Relaxed structures from a DFT study of the CsCl-type IrAl(110) / 7 atomic planes of Ti-terminated rock-salt TiN(111) / CsCl-type IrAl(110) junction

They can include metastable forms and reference structures, such as a clean host or a free molecule. Learned potentials proposed many of the starting structures, and made any amorphous part.

The stack (Al60Ir60N30Ti40), relaxed in r2SCAN under constraints:
190
Lattice="5.1845 0 0 0 14.7647 0 0 0 42" pbc="T T F"
Ir 1.728 1.23 6.5
Al 4.32 1.23 6.5
Ir 0 3.691 6.5
Al 2.592 3.691 6.5
Al 0.864 6.152 6.5
Ir 3.456 6.152 6.5
Ir 1.728 8.613 6.5
Al 4.32 8.613 6.5
Ir 0 11.074 6.5
Al 2.592 11.074 6.5
Al 0.864 13.534 6.5
Ir 3.456 13.534 6.5
Ir 0 0 8.611
Al 2.592 0 8.611
Al 0.864 2.461 8.611
Ir 3.456 2.461 8.611
Ir 1.728 4.922 8.611
Al 4.32 4.922 8.611
Ir 0 7.382 8.611
Al 2.592 7.382 8.611
Al 0.864 9.843 8.611
Ir 3.456 9.843 8.611
Ir 1.728 12.304 8.611
Al 4.32 12.304 8.611
Ir 1.735 1.226 10.725
Al 4.327 1.229 10.694
Al 2.587 3.698 10.692
Ir 5.183 3.694 10.725
Ir 3.437 6.143 10.719
Al 0.852 6.158 10.703
Ir 1.729 8.622 10.73
Al 4.316 8.607 10.696
Al 2.59 11.082 10.705
Ir 5.179 11.07 10.734
Al 0.879 13.522 10.697
Ir 3.474 13.54 10.723
Al 0.883 2.451 12.824
Ir 3.465 2.471 12.795
Ir 1.721 4.919 12.818
Ir 5.147 7.375 12.784
Ir 3.449 9.843 12.821
Ir 1.753 12.32 12.807
Ir 0.018 14.753 12.807
Al 4.323 4.928 12.881
Al 2.564 7.375 12.862
Al 0.851 9.854 12.875
Al 4.331 12.312 12.883
Al 2.596 14.763 12.872
Al 4.303 1.192 14.805
Al 2.67 3.766 14.919
Ir 1.612 8.557 14.948
Al 2.665 10.992 14.946
Ir 1.739 1.293 15.014
Ir 0.077 3.596 14.992
Al 0.758 6.14 14.953
Ir 3.41 6.173 14.988
Al 4.232 8.656 14.955
Ir 0.072 11.143 14.988
Al 0.916 13.556 14.986
Ir 3.461 13.555 15.026
Ti 2.107 0.035 17.3
Ti 4.676 4.53 17.271
Ti 2.153 5.951 17.312
Ti 4.764 7.426 17.344
Ti 2.196 8.974 17.315
Ti 4.673 10.383 17.308
Ti 2.041 11.967 17.345
Ti 4.761 1.586 17.366
Ti 2.048 2.986 17.392
Ti 4.683 13.351 17.352
N 1.242 10.409 18.446
N 3.84 0.089 18.461
N 1.248 1.533 18.5
N 3.81 3.031 18.451
N 1.227 4.504 18.47
N 3.84 5.984 18.488
N 1.293 7.462 18.461
N 3.866 8.91 18.511
N 3.824 11.879 18.45
N 1.228 13.378 18.527
Ti 0.389 0.072 19.693
Ti 2.949 1.54 19.698
Ti 0.341 3.033 19.689
Ti 2.985 4.494 19.694
Ti 0.389 5.971 19.693
Ti 2.982 7.456 19.676
Ti 0.389 8.931 19.667
Ti 2.983 10.407 19.687
Ti 0.376 11.881 19.689
Ti 2.965 13.368 19.681
N 4.687 1.551 20.947
N 2.09 3.027 20.946
N 2.113 5.976 20.937
N 4.714 7.456 20.941
N 2.117 8.932 20.94
N 4.702 10.408 20.931
N 2.11 11.887 20.935
N 2.101 0.075 20.956
N 4.691 4.507 20.951
N 4.694 13.361 20.952
Ti 3.82 0.076 22.2
Ti 1.23 1.552 22.22
Ti 3.822 3.027 22.212
Ti 1.231 4.512 22.194
Ti 3.82 5.989 22.194
Ti 1.278 7.45 22.198
Ti 3.855 8.943 22.19
Ti 1.231 10.411 22.194
Ti 3.839 11.88 22.206
Ti 1.244 13.367 22.198
N 0.377 0.074 23.442
N 2.938 1.573 23.376
N 0.327 3.021 23.426
N 2.964 4.499 23.4
N 0.393 5.979 23.417
N 2.993 7.452 23.436
N 0.371 8.95 23.387
N 2.964 10.394 23.425
N 0.392 11.87 23.361
N 2.98 13.369 23.437
Ti 2.041 3.055 24.543
Ti 4.755 7.497 24.496
Ti 2.042 8.898 24.522
Ti 2.121 11.897 24.535
Ti 4.763 13.28 24.542
Ti 2.13 0.1 24.579
Ti 4.607 1.51 24.573
Ti 4.652 4.532 24.575
Ti 2.129 5.953 24.615
Ti 4.697 10.447 24.587
Al 2.578 1.82 26.93
Ir 0.015 1.918 26.939
Al 0.865 4.336 26.934
Ir 3.398 4.303 26.898
Ir 1.547 6.882 26.896
Ir 5.071 9.184 26.873
Al 0.708 11.685 26.901
Ir 3.347 11.686 26.86
Ir 1.553 14.097 26.899
Al 4.144 14.249 26.942
Al 4.14 6.709 26.968
Al 2.507 9.283 27.083
Al 0.774 0.622 29.012
Al 4.246 3.101 29.024
Al 2.486 5.548 29.006
Al 4.214 10.478 29.015
Al 2.479 12.929 29.004
Ir 3.36 0.633 29.066
Ir 1.663 3.101 29.103
Ir 5.089 5.557 29.069
Al 0.742 8.026 29.063
Ir 3.345 8.005 29.093
Ir 1.607 10.488 29.08
Ir 5.057 12.921 29.08
Al 2.494 1.869 31.191
Ir 5.081 1.855 31.157
Al 0.774 4.319 31.184
Ir 3.373 4.333 31.168
Ir 1.627 6.782 31.162
Al 4.223 6.778 31.195
Al 2.483 9.248 31.193
Ir 5.075 9.25 31.163
Al 0.746 11.719 31.19
Ir 3.336 11.701 31.164
Ir 1.631 14.171 31.153
Al 4.22 14.159 31.182
Al 0.762 0.633 33.276
Ir 3.354 0.633 33.276
Ir 1.626 3.094 33.276
Al 4.218 3.094 33.276
Al 2.49 5.555 33.276
Ir 5.082 5.555 33.276
Al 0.762 8.016 33.276
Ir 3.354 8.016 33.276
Ir 1.626 10.476 33.276
Al 4.218 10.476 33.276
Al 2.49 12.937 33.276
Ir 5.082 12.937 33.276
Al 2.49 1.864 35.387
Ir 5.082 1.864 35.387
Al 0.762 4.325 35.387
Ir 3.354 4.325 35.387
Ir 1.626 6.785 35.387
Al 4.218 6.785 35.387
Al 2.49 9.246 35.387
Ir 5.082 9.246 35.387
Al 0.762 11.707 35.387
Ir 3.354 11.707 35.387
Ir 1.626 14.168 35.387
Al 4.218 14.168 35.387

The stack (Al60Ir60N30Ti40), relaxed in r2SCAN under constraints:
190
Lattice="5.1845 0 0 0 14.7647 0 0 0 42" pbc="T T F"
Ir 1.728 1.23 6.5
Al 4.32 1.23 6.5
Ir 0 3.691 6.5
Al 2.592 3.691 6.5
Al 0.864 6.152 6.5
Ir 3.456 6.152 6.5
Ir 1.728 8.613 6.5
Al 4.32 8.613 6.5
Ir 0 11.074 6.5
Al 2.592 11.074 6.5
Al 0.864 13.534 6.5
Ir 3.456 13.534 6.5
Ir 0 0 8.611
Al 2.592 0 8.611
Al 0.864 2.461 8.611
Ir 3.456 2.461 8.611
Ir 1.728 4.922 8.611
Al 4.32 4.922 8.611
Ir 0 7.382 8.611
Al 2.592 7.382 8.611
Al 0.864 9.843 8.611
Ir 3.456 9.843 8.611
Ir 1.728 12.304 8.611
Al 4.32 12.304 8.611
Ir 1.735 1.225 10.723
Al 4.328 1.227 10.693
Al 2.587 3.698 10.691
Ir 5.183 3.694 10.725
Ir 3.437 6.143 10.72
Al 0.852 6.159 10.703
Ir 1.73 8.621 10.731
Al 4.317 8.606 10.697
Al 2.59 11.081 10.705
Ir 5.18 11.07 10.735
Al 0.878 13.522 10.697
Ir 3.473 13.539 10.722
Al 0.884 2.446 12.821
Ir 3.463 2.469 12.791
Ir 1.721 4.919 12.818
Ir 5.148 7.375 12.787
Ir 3.451 9.842 12.822
Ir 1.754 12.32 12.808
Ir 0.016 14.751 12.807
Al 4.325 4.927 12.881
Al 2.564 7.377 12.869
Al 0.851 9.855 12.876
Al 4.332 12.312 12.881
Al 2.596 14.76 12.871
Al 4.289 1.197 14.805
Al 2.667 3.764 14.91
Al 2.665 10.989 14.935
Ir 1.733 1.28 15.009
Ir 0.079 3.584 14.984
Al 0.771 6.135 14.956
Ir 3.418 6.169 14.99
Ir 1.604 8.565 14.955
Al 4.228 8.65 14.963
Ir 0.07 11.149 14.99
Al 0.921 13.557 14.987
Ir 3.468 13.553 15.031
Ti 4.729 4.489 17.276
Ti 2.199 5.908 17.311
Ti 4.807 7.393 17.34
Ti 2.25 8.919 17.319
Ti 4.729 10.331 17.31
Ti 2.16 14.758 17.295
Ti 4.821 1.528 17.36
Ti 2.111 2.936 17.384
Ti 2.093 11.923 17.352
Ti 4.727 13.298 17.361
N 3.872 2.981 18.447
N 1.297 10.362 18.447
N 3.892 0.04 18.465
N 1.306 1.487 18.5
N 1.277 4.454 18.465
N 3.888 5.94 18.486
N 1.341 7.417 18.464
N 3.919 8.868 18.521
N 3.871 11.829 18.45
N 1.274 13.332 18.523
Ti 0.443 0.026 19.694
Ti 3.009 1.493 19.697
Ti 0.397 2.982 19.685
Ti 3.033 4.442 19.683
Ti 0.437 5.924 19.685
Ti 3.036 7.41 19.683
Ti 0.444 8.887 19.668
Ti 3.037 10.366 19.694
Ti 0.419 11.831 19.696
Ti 3.011 13.32 19.687
N 4.748 1.501 20.945
N 2.157 2.979 20.944
N 4.751 4.458 20.943
N 2.162 5.931 20.927
N 4.767 7.41 20.936
N 2.164 8.886 20.947
N 4.75 10.362 20.944
N 2.152 11.837 20.941
N 2.153 0.028 20.961
N 4.733 13.313 20.952
Ti 3.878 0.034 22.203
Ti 1.282 1.517 22.206
Ti 3.916 2.977 22.203
Ti 1.305 4.466 22.192
Ti 3.872 5.934 22.194
Ti 1.305 7.403 22.201
Ti 3.897 8.893 22.192
Ti 1.278 10.357 22.194
Ti 3.871 11.836 22.22
Ti 1.279 13.314 22.205
N 0.427 0.019 23.402
N 3.037 1.506 23.424
N 0.44 2.978 23.44
N 3.007 4.472 23.388
N 0.422 5.919 23.422
N 3.042 7.391 23.367
N 0.445 8.895 23.439
N 3.018 10.362 23.442
N 0.397 11.856 23.366
N 2.975 13.307 23.424
Ti 2.199 3.025 24.506
Ti 4.675 4.432 24.527
Ti 4.775 7.427 24.527
Ti 2.222 8.8 24.536
Ti 4.696 13.329 24.549
Ti 2.119 0.05 24.577
Ti 4.77 1.468 24.611
Ti 2.154 5.964 24.595
Ti 4.77 10.395 24.579
Ti 2.066 11.807 24.569
Ir 4.257 2.372 26.905
Ir 2.606 4.676 26.882
Ir 0.863 7.168 26.857
Al 3.411 7.161 26.903
Ir 4.264 9.567 26.898
Al 0.105 12.069 26.923
Ir 2.73 12.151 26.93
Ir 0.913 14.55 26.897
Al 3.559 14.585 26.93
Al 1.67 2.189 26.981
Al 1.669 9.73 26.956
Al 0.052 4.756 27.078
Al 0.009 1.027 29.007
Al 1.739 5.959 29.017
Al 0.002 8.406 29.009
Al 3.483 10.864 29.012
Al 1.77 13.341 29.017
Ir 2.614 1.035 29.07
Ir 0.872 3.485 29.097
Al 3.451 3.509 29.068
Ir 4.319 5.967 29.081
Ir 2.579 8.399 29.081
Ir 0.882 10.877 29.066
Ir 4.37 13.343 29.1
Al 1.747 2.256 31.197
Ir 4.336 2.26 31.163
Al 0.007 4.727 31.195
Ir 2.6 4.729 31.166
Ir 0.861 7.18 31.166
Al 3.456 7.196 31.191
Al 1.743 9.638 31.184
Ir 4.339 9.65 31.153
Al 0.017 12.114 31.191
Ir 2.604 12.098 31.157
Ir 0.897 14.576 31.167
Al 3.483 14.56 31.185
Al 0.014 1.033 33.277
Ir 2.606 1.033 33.277
Ir 0.878 3.494 33.277
Al 3.47 3.494 33.277
Al 1.742 5.955 33.277
Ir 4.335 5.955 33.277
Al 0.014 8.416 33.277
Ir 2.606 8.416 33.277
Ir 0.878 10.876 33.277
Al 3.47 10.876 33.277
Al 1.742 13.337 33.277
Ir 4.335 13.337 33.277
Al 1.742 2.264 35.388
Ir 4.335 2.264 35.388
Al 0.014 4.724 35.388
Ir 2.606 4.724 35.388
Ir 0.878 7.185 35.388
Al 3.47 7.185 35.388
Al 1.742 9.646 35.388
Ir 4.335 9.646 35.388
Al 0.014 12.107 35.388
Ir 2.606 12.107 35.388
Ir 0.878 14.568 35.388
Al 3.47 14.568 35.388

The stack (Al60Ir60N30Ti40), relaxed in r2SCAN under constraints:
190
Lattice="5.1845 0 0 0 14.7647 0 0 0 42" pbc="T T F"
Ir 1.728 1.23 6.5
Al 4.32 1.23 6.5
Ir 0 3.691 6.5
Al 2.592 3.691 6.5
Al 0.864 6.152 6.5
Ir 3.456 6.152 6.5
Ir 1.728 8.613 6.5
Al 4.32 8.613 6.5
Ir 0 11.074 6.5
Al 2.592 11.074 6.5
Al 0.864 13.534 6.5
Ir 3.456 13.534 6.5
Ir 0 0 8.611
Al 2.592 0 8.611
Al 0.864 2.461 8.611
Ir 3.456 2.461 8.611
Ir 1.728 4.922 8.611
Al 4.32 4.922 8.611
Ir 0 7.382 8.611
Al 2.592 7.382 8.611
Al 0.864 9.843 8.611
Ir 3.456 9.843 8.611
Ir 1.728 12.304 8.611
Al 4.32 12.304 8.611
Ir 1.723 1.228 10.735
Al 4.318 1.24 10.705
Ir 0.018 3.698 10.723
Al 2.608 3.681 10.696
Ir 3.464 6.149 10.723
Al 0.872 6.151 10.693
Ir 1.727 8.617 10.725
Al 4.315 8.622 10.69
Al 2.58 11.082 10.704
Ir 5.165 11.067 10.72
Al 0.86 13.529 10.697
Ir 3.457 13.544 10.731
Ir 5.178 0.001 12.822
Ir 3.482 2.48 12.807
Ir 1.746 4.911 12.806
Ir 0.008 7.395 12.791
Al 2.612 7.372 12.823
Ir 3.448 9.843 12.818
Ir 1.69 12.3 12.786
Al 2.578 0.014 12.876
Al 0.875 2.471 12.883
Al 4.325 4.921 12.871
Al 0.868 9.853 12.881
Al 4.29 12.301 12.869
Al 0.843 6.124 14.801
Al 4.395 1.154 14.937
Al 4.398 8.69 14.912
Ir 1.801 1.31 14.991
Ir 0.013 3.718 15.028
Al 2.652 3.719 14.988
Ir 3.467 6.214 15.012
Ir 1.806 8.518 14.988
Al 2.495 11.063 14.955
Ir 5.143 11.094 14.992
Ir 3.332 13.489 14.955
Al 0.771 13.579 14.963
Ti 1.254 0.51 17.312
Ti 3.8 2.103 17.345
Ti 3.866 4.934 17.299
Ti 1.249 9.429 17.279
Ti 3.905 10.849 17.315
Ti 1.33 12.329 17.34
Ti 3.957 13.863 17.32
Ti 1.253 3.478 17.354
Ti 1.339 6.477 17.359
Ti 3.81 7.881 17.385
N 3.004 0.539 18.445
N 0.388 7.926 18.449
N 0.397 2.008 18.45
N 2.985 3.509 18.524
N 0.413 4.984 18.461
N 3.009 6.433 18.501
N 2.981 9.399 18.466
N 0.409 10.883 18.491
N 3.051 12.36 18.464
N 0.442 13.809 18.518
Ti 4.739 0.54 19.686
Ti 2.133 2.011 19.686
Ti 4.723 3.498 19.691
Ti 2.146 4.967 19.685
Ti 4.714 6.438 19.692
Ti 2.1 7.929 19.695
Ti 4.734 9.387 19.69
Ti 2.145 10.873 19.691
Ti 4.745 12.355 19.689
Ti 2.149 13.828 19.672
N 1.28 0.538 20.943
N 3.864 2.017 20.93
N 1.272 3.494 20.944
N 1.262 6.449 20.946
N 3.853 7.923 20.942
N 1.258 9.403 20.949
N 3.864 10.876 20.944
N 1.285 12.349 20.94
N 3.874 13.829 20.946
N 3.864 4.971 20.959
Ti 3.014 0.549 22.197
Ti 0.397 2.02 22.203
Ti 3.005 3.489 22.198
Ti 0.411 4.976 22.203
Ti 2.988 6.447 22.203
Ti 0.394 7.924 22.217
Ti 2.982 9.397 22.2
Ti 0.399 10.879 22.198
Ti 2.994 12.365 22.199
Ti 0.443 13.823 22.194
N 4.719 0.554 23.388
N 2.129 2.003 23.428
N 4.743 3.478 23.366
N 2.147 4.979 23.439
N 4.723 6.449 23.444
N 2.1 7.943 23.37
N 4.677 9.393 23.424
N 2.134 10.869 23.398
N 4.747 12.353 23.423
N 2.155 13.826 23.44
Ti 1.203 0.511 24.53
Ti 1.29 3.51 24.535
Ti 3.927 4.884 24.544
Ti 1.214 9.422 24.549
Ti 3.916 13.871 24.504
Ti 3.862 2.053 24.591
Ti 1.288 6.478 24.577
Ti 3.77 7.89 24.568
Ti 3.823 10.903 24.574
Ti 1.295 12.322 24.609
Ir 4.268 0.769 26.878
Ir 2.534 3.265 26.86
Al 5.081 3.263 26.902
Ir 0.748 5.671 26.898
Al 1.778 8.168 26.926
Ir 4.402 8.257 26.934
Al 0.052 10.684 26.934
Ir 2.589 10.652 26.897
Ir 0.742 13.229 26.902
Al 3.339 5.828 26.954
Al 3.335 13.057 26.978
Al 1.708 0.857 27.087
Al 3.408 2.06 29.018
Al 1.673 4.51 29.007
Al 5.155 6.967 29.013
Al 3.443 9.445 29.019
Al 1.681 11.893 29.008
Ir 0.802 2.07 29.083
Ir 4.251 4.501 29.082
Ir 2.555 6.98 29.067
Ir 0.858 9.446 29.102
Ir 4.285 11.903 29.071
Ir 2.541 14.351 29.098
Al 5.121 14.374 29.066
Al 1.677 0.83 31.196
Ir 4.269 0.832 31.166
Ir 2.531 3.283 31.166
Al 5.126 3.3 31.193
Al 3.415 5.741 31.184
Ir 0.825 5.753 31.154
Al 1.688 8.216 31.192
Ir 4.276 8.201 31.158
Ir 2.568 10.679 31.169
Al 5.153 10.664 31.185
Ir 0.822 13.128 31.164
Al 3.418 13.123 31.199
Ir 0.82 2.058 33.278
Al 3.413 2.058 33.278
Al 1.684 4.519 33.278
Ir 4.277 4.519 33.278
Ir 2.549 6.98 33.278
Al 5.141 6.98 33.278
Ir 0.82 9.441 33.278
Al 3.413 9.441 33.278
Al 1.684 11.902 33.278
Ir 4.277 11.902 33.278
Ir 2.549 14.362 33.278
Al 5.141 14.362 33.278
Al 1.684 0.828 35.389
Ir 4.277 0.828 35.389
Ir 2.549 3.289 35.389
Al 5.141 3.289 35.389
Ir 0.82 5.75 35.389
Al 3.413 5.75 35.389
Al 1.684 8.21 35.389
Ir 4.277 8.21 35.389
Ir 2.549 10.671 35.389
Al 5.141 10.671 35.389
Ir 0.82 13.132 35.389
Al 3.413 13.132 35.389

The stack (Al59Ir59N30Ti40), relaxed in r2SCAN under constraints:
188
Lattice="5.1845 0 0 0 14.7647 0 0 0 42" pbc="T T F"
Ir 1.728 1.23 6.5
Al 4.32 1.23 6.5
Ir 0 3.691 6.5
Al 2.592 3.691 6.5
Al 0.864 6.152 6.5
Ir 3.456 6.152 6.5
Ir 1.728 8.613 6.5
Al 4.32 8.613 6.5
Ir 0 11.074 6.5
Al 2.592 11.074 6.5
Al 0.864 13.534 6.5
Ir 3.456 13.534 6.5
Ir 0 0 8.611
Al 2.592 0 8.611
Al 0.864 2.461 8.611
Ir 3.456 2.461 8.611
Ir 1.728 4.922 8.611
Al 4.32 4.922 8.611
Ir 0 7.382 8.611
Al 2.592 7.382 8.611
Al 0.864 9.843 8.611
Ir 3.456 9.843 8.611
Ir 1.728 12.304 8.611
Al 4.32 12.304 8.611
Ir 1.714 1.236 10.714
Al 4.304 1.241 10.73
Ir 0 3.69 10.721
Al 2.591 3.693 10.71
Al 0.882 6.137 10.73
Ir 3.47 6.145 10.715
Ir 1.719 8.606 10.708
Al 4.32 8.605 10.698
Ir 0.001 11.073 10.723
Al 2.593 11.072 10.68
Al 0.864 13.544 10.703
Ir 3.465 13.541 10.705
Ir 5.172 0.002 12.792
Ir 3.435 2.461 12.804
Ir 1.751 4.919 12.814
Ir 0.005 7.38 12.785
Ir 3.433 9.845 12.77
Ir 1.757 12.302 12.769
Al 2.577 0.013 12.858
Al 0.867 2.495 12.884
Al 4.323 4.879 12.882
Al 2.6 7.37 12.86
Al 0.815 9.894 12.926
Al 4.367 12.267 12.913
Al 4.278 8.685 14.839
Al 0.898 13.398 14.843
Al 4.168 1.282 14.902
Al 0.982 6.156 14.896
Al 2.637 11.074 14.863
Ir 1.573 1.219 14.981
Ir 0.025 3.694 15.023
Ir 3.59 6.125 14.978
Ir 1.696 8.632 14.959
Ir 3.477 13.55 14.964
Ti 2.641 3.645 16.919
Ti 0.009 11.04 17.048
Ti 2.623 0.703 17.209
Ti 0.08 2.204 17.2
Ti 5.153 5.106 17.18
Ti 2.602 6.62 17.206
Ti 0.062 8.021 17.207
Ti 2.644 9.564 17.191
Ti 2.593 12.53 17.186
Ti 5.142 14.067 17.199
N 1.779 2.207 18.309
N 4.323 3.659 18.317
N 1.749 5.11 18.273
N 4.378 9.564 18.308
N 1.715 11.032 18.299
N 4.338 12.511 18.276
N 1.728 14 18.321
N 4.354 0.737 18.368
N 4.322 6.602 18.359
N 1.75 8.103 18.36
Ti 3.472 2.189 19.517
Ti 0.903 3.662 19.506
Ti 3.46 5.125 19.509
Ti 3.475 8.094 19.537
Ti 0.876 9.579 19.509
Ti 3.482 11.04 19.515
Ti 0.857 12.515 19.518
Ti 3.474 13.995 19.527
Ti 0.881 0.709 19.553
Ti 0.873 6.612 19.566
N 2.613 0.709 20.785
N 0.025 2.193 20.788
N 2.61 3.661 20.777
N 0.013 5.131 20.77
N 2.614 6.611 20.782
N 0.021 8.092 20.79
N 2.603 9.575 20.78
N 0.007 11.045 20.773
N 2.597 12.518 20.775
N 0.011 13.996 20.787
Ti 4.324 0.72 22.038
Ti 1.773 2.179 22.043
Ti 4.353 3.673 22.029
Ti 1.731 5.14 22.037
Ti 4.336 6.605 22.042
Ti 1.75 8.099 22.044
Ti 4.328 9.571 22.027
Ti 1.731 11.044 22.041
Ti 4.321 12.519 22.04
Ti 1.74 14.003 22.039
N 0.866 3.678 23.227
N 0.894 6.6 23.203
N 3.44 11.066 23.204
N 3.469 13.989 23.237
N 0.895 0.706 23.26
N 3.491 2.18 23.275
N 3.463 5.121 23.272
N 3.484 8.101 23.278
N 0.882 9.569 23.279
N 0.83 12.512 23.253
Ti 0.068 2.225 24.342
Ti 2.54 3.624 24.359
Ti 0.016 5.176 24.429
Ti 2.629 6.628 24.374
Ti 0.079 8.012 24.376
Ti 2.634 9.602 24.411
Ti 5.113 11.005 24.403
Ti 2.544 12.546 24.379
Ti 5.153 14.018 24.407
Ti 2.626 0.677 24.45
Ir 2.071 1.618 26.735
Ir 0.41 3.92 26.715
Al 1.223 6.42 26.741
Ir 3.864 6.425 26.698
Ir 2.07 8.829 26.734
Ir 3.914 13.807 26.734
Al 4.663 1.447 26.82
Al 4.662 8.986 26.779
Al 3.096 11.322 26.765
Ir 0.532 11.42 26.768
Al 1.38 13.84 26.766
Al 3.033 4.02 26.915
Al 3.005 0.284 28.844
Al 2.997 7.666 28.842
Al 1.293 10.124 28.846
Ir 0.425 0.292 28.907
Ir 3.865 2.743 28.931
Al 1.263 2.761 28.901
Ir 2.128 5.224 28.917
Al 4.734 5.216 28.853
Ir 0.391 7.658 28.918
Ir 3.879 10.135 28.901
Ir 2.181 12.602 28.938
Al 4.764 12.601 28.858
Ir 2.147 1.518 30.999
Al 4.742 1.514 31.032
Ir 0.41 3.987 31
Al 3.002 3.984 31.031
Ir 3.856 6.437 31.001
Al 1.266 6.455 31.026
Ir 2.151 8.908 30.989
Al 4.739 8.895 31.019
Ir 0.416 11.355 30.993
Al 3.013 11.37 31.027
Al 1.293 13.818 31.022
Ir 3.893 13.833 31.005
Ir 0.417 0.291 33.112
Al 3.009 0.291 33.112
Al 1.281 2.751 33.112
Ir 3.873 2.751 33.112
Ir 2.145 5.212 33.112
Al 4.737 5.212 33.112
Ir 0.417 7.673 33.112
Al 3.009 7.673 33.112
Al 1.281 10.134 33.112
Ir 3.873 10.134 33.112
Ir 2.145 12.594 33.112
Al 4.737 12.594 33.112
Ir 2.145 1.521 35.224
Al 4.737 1.521 35.224
Ir 0.417 3.982 35.224
Al 3.009 3.982 35.224
Al 1.281 6.442 35.224
Ir 3.873 6.442 35.224
Ir 2.145 8.903 35.224
Al 4.737 8.903 35.224
Ir 0.417 11.364 35.224
Al 3.009 11.364 35.224
Al 1.281 13.825 35.224
Ir 3.873 13.825 35.224

One of the parted halves (Al30Ir30N30Ti40), relaxed in r2SCAN with the first 24 atoms held:
130
Lattice="5.1845 0 0 0 14.7647 0 0 0 42" pbc="T T F"
Ir 1.728 1.23 6.5
Al 4.32 1.23 6.5
Ir 0 3.691 6.5
Al 2.592 3.691 6.5
Al 0.864 6.152 6.5
Ir 3.456 6.152 6.5
Ir 1.728 8.613 6.5
Al 4.32 8.613 6.5
Ir 0 11.074 6.5
Al 2.592 11.074 6.5
Al 0.864 13.534 6.5
Ir 3.456 13.534 6.5
Ir 0 0 8.611
Al 2.592 0 8.611
Al 0.864 2.461 8.611
Ir 3.456 2.461 8.611
Ir 1.728 4.922 8.611
Al 4.32 4.922 8.611
Ir 0 7.382 8.611
Al 2.592 7.382 8.611
Al 0.864 9.843 8.611
Ir 3.456 9.843 8.611
Ir 1.728 12.304 8.611
Al 4.32 12.304 8.611
Ir 1.735 1.226 10.723
Al 4.328 1.228 10.693
Al 2.587 3.699 10.691
Ir 5.183 3.695 10.725
Ir 3.437 6.144 10.72
Al 0.851 6.159 10.703
Ir 1.729 8.622 10.731
Al 4.317 8.607 10.697
Al 2.591 11.082 10.705
Ir 5.18 11.07 10.735
Al 0.879 13.523 10.697
Ir 3.474 13.54 10.722
Al 0.883 2.448 12.822
Ir 3.464 2.47 12.791
Ir 1.72 4.92 12.817
Ir 5.147 7.376 12.786
Ir 3.45 9.843 12.822
Ir 1.755 12.321 12.807
Ir 0.017 14.752 12.807
Al 4.324 4.929 12.88
Al 2.564 7.377 12.868
Al 0.851 9.855 12.877
Al 4.332 12.313 12.882
Al 2.596 14.762 12.871
Al 4.294 1.199 14.805
Al 2.666 3.767 14.907
Al 2.667 10.992 14.938
Ir 1.735 1.289 15.01
Ir 0.076 3.591 14.986
Al 0.769 6.138 14.957
Ir 3.418 6.169 14.992
Ir 1.608 8.563 14.954
Al 4.23 8.654 14.963
Ir 0.073 11.151 14.99
Al 0.925 13.559 14.986
Ir 3.471 13.557 15.029
Ti 2.148 0.008 17.299
Ti 4.719 4.505 17.277
Ti 2.19 5.925 17.315
Ti 4.797 7.409 17.341
Ti 2.236 8.938 17.319
Ti 4.718 10.347 17.312
Ti 2.08 11.943 17.347
Ti 4.812 1.549 17.363
Ti 2.099 2.953 17.382
Ti 4.719 13.317 17.354
N 3.882 0.057 18.466
N 1.295 1.505 18.504
N 3.861 3 18.455
N 1.268 4.472 18.469
N 3.878 5.956 18.492
N 1.331 7.434 18.468
N 3.906 8.884 18.521
N 1.285 10.379 18.451
N 3.863 11.847 18.456
N 1.267 13.349 18.526
Ti 0.43 0.038 19.692
Ti 2.997 1.51 19.691
Ti 0.39 3.002 19.689
Ti 3.023 4.46 19.689
Ti 0.428 5.942 19.686
Ti 3.026 7.429 19.682
Ti 0.43 8.903 19.675
Ti 3.023 10.378 19.691
Ti 0.415 11.853 19.688
Ti 3.004 13.336 19.688
N 4.734 1.523 20.942
N 2.143 2.997 20.939
N 4.737 4.476 20.942
N 2.151 5.948 20.935
N 4.75 7.426 20.936
N 2.153 8.904 20.939
N 4.742 10.379 20.94
N 2.144 11.856 20.937
N 4.733 13.331 20.945
N 2.146 0.044 20.953
Ti 3.872 0.045 22.209
Ti 1.283 1.522 22.21
Ti 3.875 3 22.209
Ti 1.279 4.474 22.2
Ti 3.873 5.949 22.2
Ti 1.288 7.428 22.201
Ti 3.878 8.905 22.198
Ti 1.282 10.379 22.202
Ti 3.874 11.856 22.209
Ti 1.28 13.334 22.205
N 0.414 0.045 23.42
N 3.006 1.522 23.419
N 0.414 2.999 23.42
N 3.006 4.475 23.417
N 0.416 5.952 23.412
N 3.011 7.428 23.415
N 0.418 8.904 23.415
N 3.008 10.379 23.415
N 0.414 11.856 23.416
N 3.006 13.333 23.417
Ti 2.14 0.045 24.547
Ti 4.731 1.522 24.541
Ti 2.141 3.001 24.539
Ti 4.736 4.48 24.542
Ti 2.143 5.955 24.538
Ti 4.736 7.429 24.533
Ti 2.141 8.906 24.537
Ti 4.733 10.382 24.541
Ti 2.141 11.857 24.54
Ti 4.731 13.334 24.543
